Relaxed structures from a DFT study of OsCp2 adsorbed on bare Cu(111)

They can include metastable forms and reference structures, such as a clean host or a free molecule. Learned potentials proposed many of the starting structures, and made any amorphous part.

A slab (C10Cu64H10Os), relaxed in r2SCAN+rVV10 with the first 32 atoms held:
85
Lattice="10.07 0 0 -5.035 8.7209 0 0 0 27" pbc="T T F"
Cu 0 1.454 5
Cu 2.518 1.454 5
Cu 5.035 1.454 5
Cu 7.553 1.454 5
Cu -1.259 3.634 5
Cu 1.259 3.634 5
Cu 3.776 3.634 5
Cu 6.294 3.634 5
Cu -2.518 5.814 5
Cu 0 5.814 5
Cu 2.518 5.814 5
Cu 5.035 5.814 5
Cu -3.776 7.994 5
Cu -1.259 7.994 5
Cu 1.259 7.994 5
Cu 3.776 7.994 5
Cu 1.259 0.727 7.056
Cu 3.776 0.727 7.056
Cu 6.294 0.727 7.056
Cu 8.811 0.727 7.056
Cu 0 2.907 7.056
Cu 2.518 2.907 7.056
Cu 5.035 2.907 7.056
Cu 7.553 2.907 7.056
Cu -1.259 5.087 7.056
Cu 1.259 5.087 7.056
Cu 3.776 5.087 7.056
Cu 6.294 5.087 7.056
Cu -2.518 7.267 7.056
Cu 0 7.267 7.056
Cu 2.518 7.267 7.056
Cu 5.035 7.267 7.056
Cu 2.479 0.02 9.091
Cu 4.997 0.022 9.094
Cu 7.517 0.022 9.096
Cu 10.036 0.02 9.092
Cu 1.222 2.202 9.099
Cu 3.74 2.199 9.093
Cu 6.257 2.202 9.098
Cu 8.774 2.2 9.096
Cu -0.035 4.384 9.107
Cu 2.479 4.384 9.106
Cu 5 4.382 9.093
Cu 7.514 4.382 9.094
Cu -1.295 6.562 9.099
Cu 1.222 6.559 9.108
Cu 3.739 6.562 9.099
Cu 6.258 6.565 9.09
Cu -0.048 1.475 11.124
Cu 2.474 1.474 11.123
Cu 4.988 1.48 11.134
Cu 7.505 1.481 11.134
Cu 1.213 3.649 11.134
Cu -1.317 3.654 11.117
Cu 3.743 3.653 11.114
Cu 6.247 3.66 11.134
Cu -2.572 5.842 11.123
Cu -0.06 5.847 11.137
Cu 2.485 5.846 11.137
Cu 4.998 5.841 11.121
Cu -3.822 8.021 11.13
Cu -1.31 8.028 11.123
Cu 1.212 8.034 11.117
Cu 3.735 8.027 11.122
H 1.413 7.488 13.947
H 2.448 3.231 13.975
H -0.252 3.436 13.982
C 1.881 4.149 13.976
C 0.447 4.259 13.981
C 2.428 5.48 13.962
C 0.108 5.656 13.969
H 3.477 5.734 13.959
H -0.891 6.067 13.972
C 1.332 6.411 13.964
Os 1.246 5.204 15.775
H 2.51 3.29 17.593
H -0.187 3.428 17.609
C 1.921 4.194 17.589
C 0.491 4.267 17.597
C 2.432 5.531 17.579
C 0.118 5.649 17.592
H 3.473 5.811 17.575
H -0.889 6.034 17.598
C 1.318 6.431 17.581
H 1.372 7.508 17.578

A slab (C10Cu64H10Os), relaxed in r2SCAN+rVV10 with the first 32 atoms held:
85
Lattice="10.07 0 0 -5.035 8.7209 0 0 0 27" pbc="T T F"
Cu 0 1.454 5
Cu 2.518 1.454 5
Cu 5.035 1.454 5
Cu 7.553 1.454 5
Cu -1.259 3.634 5
Cu 1.259 3.634 5
Cu 3.776 3.634 5
Cu 6.294 3.634 5
Cu -2.518 5.814 5
Cu 0 5.814 5
Cu 2.518 5.814 5
Cu 5.035 5.814 5
Cu -3.776 7.994 5
Cu -1.259 7.994 5
Cu 1.259 7.994 5
Cu 3.776 7.994 5
Cu 1.259 0.727 7.056
Cu 3.776 0.727 7.056
Cu 6.294 0.727 7.056
Cu 8.811 0.727 7.056
Cu 0 2.907 7.056
Cu 2.518 2.907 7.056
Cu 5.035 2.907 7.056
Cu 7.553 2.907 7.056
Cu -1.259 5.087 7.056
Cu 1.259 5.087 7.056
Cu 3.776 5.087 7.056
Cu 6.294 5.087 7.056
Cu -2.518 7.267 7.056
Cu 0 7.267 7.056
Cu 2.518 7.267 7.056
Cu 5.035 7.267 7.056
Cu 2.478 0.025 9.092
Cu 4.999 0.023 9.1
Cu 7.513 0.024 9.1
Cu 10.035 0.025 9.094
Cu 1.222 2.202 9.094
Cu 3.737 2.203 9.092
Cu 6.256 2.206 9.096
Cu 8.776 2.204 9.095
Cu -0.038 4.386 9.101
Cu 2.48 4.385 9.099
Cu 4.999 4.383 9.095
Cu 7.514 4.384 9.098
Cu -1.295 6.563 9.1
Cu 1.222 6.566 9.118
Cu 3.738 6.562 9.099
Cu 6.257 6.566 9.092
Cu -0.046 1.484 11.132
Cu 2.47 1.484 11.131
Cu 4.984 1.494 11.123
Cu 7.507 1.495 11.121
Cu -1.31 3.662 11.129
Cu 1.212 3.655 11.119
Cu 3.734 3.659 11.126
Cu 6.246 3.666 11.136
Cu -2.571 5.844 11.128
Cu -0.057 5.839 11.137
Cu 2.482 5.836 11.137
Cu 4.997 5.841 11.123
Cu -3.823 8.025 11.131
Cu -1.317 8.03 11.116
Cu 1.21 8.041 11.14
Cu 3.739 8.03 11.114
H 7.325 0.122 13.939
H -0.36 8.284 13.948
H 1.826 4.489 14.023
C 1.603 5.545 14.011
H -0.645 5.592 14.01
C 0.29 6.131 13.999
H 3.64 6.498 13.984
C 2.567 6.612 13.987
C 0.442 7.56 13.969
C 1.85 7.858 13.96
Os 1.353 6.784 15.789
H 7.338 0.21 17.531
C 1.608 5.646 17.636
H -0.633 5.699 17.646
C 0.303 6.234 17.623
H 3.643 6.589 17.6
C 2.571 6.706 17.599
C 0.458 7.657 17.578
C 1.86 7.948 17.563
H -0.34 8.382 17.56
H 1.828 4.591 17.672

A slab (C10Cu64H10Os), relaxed in r2SCAN+rVV10 with the first 32 atoms held:
85
Lattice="10.07 0 0 -5.035 8.7209 0 0 0 27" pbc="T T F"
Cu 0 1.454 5
Cu 2.518 1.454 5
Cu 5.035 1.454 5
Cu 7.553 1.454 5
Cu -1.259 3.634 5
Cu 1.259 3.634 5
Cu 3.776 3.634 5
Cu 6.294 3.634 5
Cu -2.518 5.814 5
Cu 0 5.814 5
Cu 2.518 5.814 5
Cu 5.035 5.814 5
Cu -3.776 7.994 5
Cu -1.259 7.994 5
Cu 1.259 7.994 5
Cu 3.776 7.994 5
Cu 1.259 0.727 7.056
Cu 3.776 0.727 7.056
Cu 6.294 0.727 7.056
Cu 8.811 0.727 7.056
Cu 0 2.907 7.056
Cu 2.518 2.907 7.056
Cu 5.035 2.907 7.056
Cu 7.553 2.907 7.056
Cu -1.259 5.087 7.056
Cu 1.259 5.087 7.056
Cu 3.776 5.087 7.056
Cu 6.294 5.087 7.056
Cu -2.518 7.267 7.056
Cu 0 7.267 7.056
Cu 2.518 7.267 7.056
Cu 5.035 7.267 7.056
Cu 2.478 0.022 9.094
Cu 4.998 0.023 9.095
Cu 7.517 0.022 9.095
Cu 10.033 0.021 9.095
Cu 1.221 2.201 9.095
Cu 3.739 2.202 9.098
Cu 6.257 2.202 9.098
Cu 8.775 2.2 9.096
Cu -0.037 4.383 9.099
Cu 2.482 4.382 9.095
Cu 4.997 4.383 9.097
Cu 7.513 4.383 9.097
Cu -1.295 6.561 9.101
Cu 1.221 6.561 9.1
Cu 3.74 6.562 9.098
Cu 6.256 6.562 9.098
Cu -0.047 1.478 11.127
Cu 2.47 1.482 11.128
Cu 4.987 1.485 11.129
Cu 7.505 1.481 11.128
Cu -1.309 3.658 11.116
Cu 1.216 3.658 11.116
Cu 3.73 3.662 11.13
Cu 6.244 3.662 11.129
Cu -2.568 5.841 11.129
Cu -0.047 5.841 11.139
Cu 2.473 5.841 11.129
Cu 4.988 5.842 11.132
Cu -3.825 8.022 11.127
Cu -1.309 8.027 11.114
Cu 1.215 8.026 11.116
Cu 3.731 8.021 11.129
H -1.491 3.951 13.541
H -1.489 7.704 13.525
H 1.223 3.95 13.592
H 1.226 7.7 13.572
C -0.866 3.994 14.425
C -0.863 7.671 14.408
C 0.57 7.668 14.433
C 0.566 3.993 14.452
Os -0.167 5.836 15.372
C -1.336 4.038 15.776
C 0.983 4.036 15.821
C -1.33 7.642 15.76
C 0.989 7.638 15.801
H 7.701 4.039 16.086
H -2.363 7.647 16.072
H 2.009 7.638 16.15
H 2.003 4.036 16.171
C -0.193 4.063 16.639
C -0.186 7.623 16.621
H -0.214 4.092 17.717
H -0.205 7.604 17.7

A slab (C10Cu64H10Os), relaxed in rev-vdW-DF2 with the first 32 atoms held:
85
Lattice="10.204 0 0 -5.102 8.8369 0 0 0 27.3591" pbc="T T F"
Cu 0 1.473 5.066
Cu 2.551 1.473 5.066
Cu 5.102 1.473 5.066
Cu 7.653 1.473 5.066
Cu -1.276 3.682 5.066
Cu 1.276 3.682 5.066
Cu 3.826 3.682 5.066
Cu 6.378 3.682 5.066
Cu -2.551 5.891 5.066
Cu 0 5.891 5.066
Cu 2.551 5.891 5.066
Cu 5.102 5.891 5.066
Cu -3.826 8.1 5.066
Cu -1.276 8.1 5.066
Cu 1.276 8.1 5.066
Cu 3.826 8.1 5.066
Cu 1.276 0.737 7.15
Cu 3.826 0.737 7.15
Cu 6.378 0.737 7.15
Cu 8.928 0.737 7.15
Cu 0 2.946 7.15
Cu 2.551 2.946 7.15
Cu 5.102 2.946 7.15
Cu 7.653 2.946 7.15
Cu -1.276 5.155 7.15
Cu 1.276 5.155 7.15
Cu 3.826 5.155 7.15
Cu 6.378 5.155 7.15
Cu -2.551 7.364 7.15
Cu 0 7.364 7.15
Cu 2.552 7.364 7.15
Cu 5.102 7.364 7.15
Cu 2.514 0.019 9.211
Cu 5.066 0.021 9.213
Cu 7.619 0.02 9.215
Cu 10.171 0.018 9.213
Cu 1.241 2.228 9.216
Cu 3.792 2.227 9.213
Cu 6.342 2.229 9.217
Cu 8.894 2.227 9.214
Cu -0.033 4.44 9.222
Cu 2.515 4.439 9.221
Cu 5.069 4.438 9.213
Cu 7.617 4.438 9.213
Cu -1.31 6.647 9.216
Cu 1.24 6.645 9.223
Cu 3.792 6.647 9.217
Cu 6.342 6.649 9.211
Cu -0.043 1.492 11.273
Cu 2.51 1.493 11.276
Cu 5.059 1.497 11.282
Cu 7.61 1.497 11.282
Cu -1.327 3.7 11.264
Cu 1.235 3.697 11.277
Cu 3.792 3.701 11.268
Cu 6.334 3.706 11.283
Cu -2.602 5.916 11.27
Cu -0.053 5.92 11.28
Cu 2.517 5.918 11.278
Cu 5.064 5.915 11.276
Cu -3.869 8.124 11.28
Cu -1.323 8.13 11.272
Cu 1.232 8.134 11.266
Cu 3.787 8.127 11.275
H -0.021 3.205 14.235
C 0.494 4.162 14.247
C -0.132 5.461 14.21
H -1.202 5.654 14.175
C 0.91 6.458 14.23
H 0.764 7.535 14.2
H 2.674 3.572 14.302
C 1.922 4.357 14.285
C 2.179 5.775 14.272
H 3.159 6.247 14.286
Os 1.02 5.267 16.061
C -0.237 5.532 17.836
H -1.302 5.748 17.805
H 0.697 7.584 17.849
H -0.176 3.28 17.874
C 0.359 4.226 17.873
C 1.786 4.39 17.918
C 2.071 5.798 17.91
H 3.058 6.25 17.946
C 0.821 6.505 17.859
H 2.52 3.59 17.962

A slab (C10Cu64H10Os), relaxed in vdW-DF2 with the first 32 atoms held:
85
Lattice="10.6168 0 0 -5.3084 9.1944 0 0 0 28.4661" pbc="T T F"
Cu 0 1.533 5.271
Cu 2.655 1.533 5.271
Cu 5.308 1.533 5.271
Cu 7.963 1.533 5.271
Cu -1.327 3.831 5.271
Cu 1.327 3.831 5.271
Cu 3.981 3.831 5.271
Cu 6.636 3.831 5.271
Cu -2.655 6.13 5.271
Cu 0 6.13 5.271
Cu 2.655 6.13 5.271
Cu 5.308 6.13 5.271
Cu -3.981 8.428 5.271
Cu -1.327 8.428 5.271
Cu 1.327 8.428 5.271
Cu 3.981 8.428 5.271
Cu 1.327 0.766 7.439
Cu 3.981 0.766 7.439
Cu 6.636 0.766 7.439
Cu 9.289 0.766 7.439
Cu 0 3.065 7.439
Cu 2.655 3.065 7.439
Cu 5.308 3.065 7.439
Cu 7.963 3.065 7.439
Cu -1.327 5.363 7.439
Cu 1.327 5.363 7.439
Cu 3.981 5.363 7.439
Cu 6.636 5.363 7.439
Cu -2.655 7.662 7.439
Cu 0 7.662 7.439
Cu 2.655 7.662 7.439
Cu 5.308 7.662 7.439
Cu 2.63 0.013 9.587
Cu 5.284 0.014 9.587
Cu 7.94 0.014 9.588
Cu 10.595 0.013 9.587
Cu 1.304 2.31 9.587
Cu 3.959 2.31 9.587
Cu 6.612 2.312 9.59
Cu 9.266 2.311 9.588
Cu -0.023 4.611 9.589
Cu 2.631 4.61 9.589
Cu 5.287 4.611 9.587
Cu 7.938 4.611 9.588
Cu -1.352 6.91 9.587
Cu 1.304 6.909 9.59
Cu 3.961 6.91 9.587
Cu 6.613 6.91 9.587
Cu -0.023 1.544 11.743
Cu 2.633 1.543 11.743
Cu 5.285 1.546 11.749
Cu 7.939 1.546 11.747
Cu -1.355 3.841 11.737
Cu 1.304 3.837 11.733
Cu 3.963 3.841 11.736
Cu 6.612 3.845 11.749
Cu -2.68 6.143 11.744
Cu -0.03 6.146 11.732
Cu 2.639 6.146 11.732
Cu 5.289 6.143 11.742
Cu -4.004 8.441 11.747
Cu -1.352 8.444 11.744
Cu 1.303 8.447 11.736
Cu 3.96 8.444 11.742
H 2.67 3.519 15.117
H -0.039 3.589 15.108
C 0.618 4.445 15.123
C 2.059 4.407 15.128
C 0.208 5.827 15.108
C 2.54 5.766 15.117
H 3.573 6.073 15.099
H -0.809 6.186 15.084
C 1.396 6.644 15.107
H 1.424 7.721 15.075
Os 1.358 5.435 17.004
H -0.055 3.629 18.921
H 2.651 3.551 18.93
C 2.043 4.44 18.904
C 0.604 4.481 18.899
C 2.527 5.796 18.894
C 0.199 5.863 18.887
H 3.561 6.099 18.911
H -0.816 6.225 18.897
C 1.388 6.675 18.883
H 1.419 7.752 18.891

The free adsorbate (C10H10Os), relaxed in rev-vdW-DF2:
21
C10H10Os
Os 0 -0.001 0.001
C 1.44 -1.613 -0.346
C 1.173 -0.944 -1.59
C 1.581 0.428 -1.452
C 2.1 0.606 -0.124
C 2.013 -0.655 0.56
H 1.256 -2.662 -0.134
H 0.751 -1.398 -2.482
H 1.521 1.192 -2.222
H 2.502 1.528 0.286
H 2.339 -0.854 1.577
C -1.222 1.477 1.056
C -1.311 0.217 1.741
C -1.884 -0.741 0.836
C -2.15 -0.073 -0.409
C -1.741 1.298 -0.272
H -0.844 2.406 1.474
H -1.012 0.025 2.768
H -2.094 -1.784 1.058
H -2.596 -0.521 -1.292
H -1.823 2.068 -1.035

The free adsorbate (C10H10Os), relaxed in vdW-DF2:
21
C10H10Os
Os 0.001 0.003 0.001
C 1.501 -1.631 -0.366
C 1.234 -0.962 -1.613
C 1.647 0.411 -1.478
C 2.169 0.589 -0.149
C 2.08 -0.672 0.538
H 1.319 -2.672 -0.154
H 0.815 -1.413 -2.497
H 1.595 1.167 -2.244
H 2.577 1.502 0.254
H 2.407 -0.869 1.546
C -1.291 1.496 1.082
C -1.376 0.233 1.766
C -1.946 -0.728 0.857
C -2.212 -0.057 -0.389
C -1.807 1.318 -0.249
H -0.926 2.42 1.501
H -1.084 0.044 2.786
H -2.154 -1.762 1.077
H -2.656 -0.501 -1.265
H -1.894 2.084 -1.002
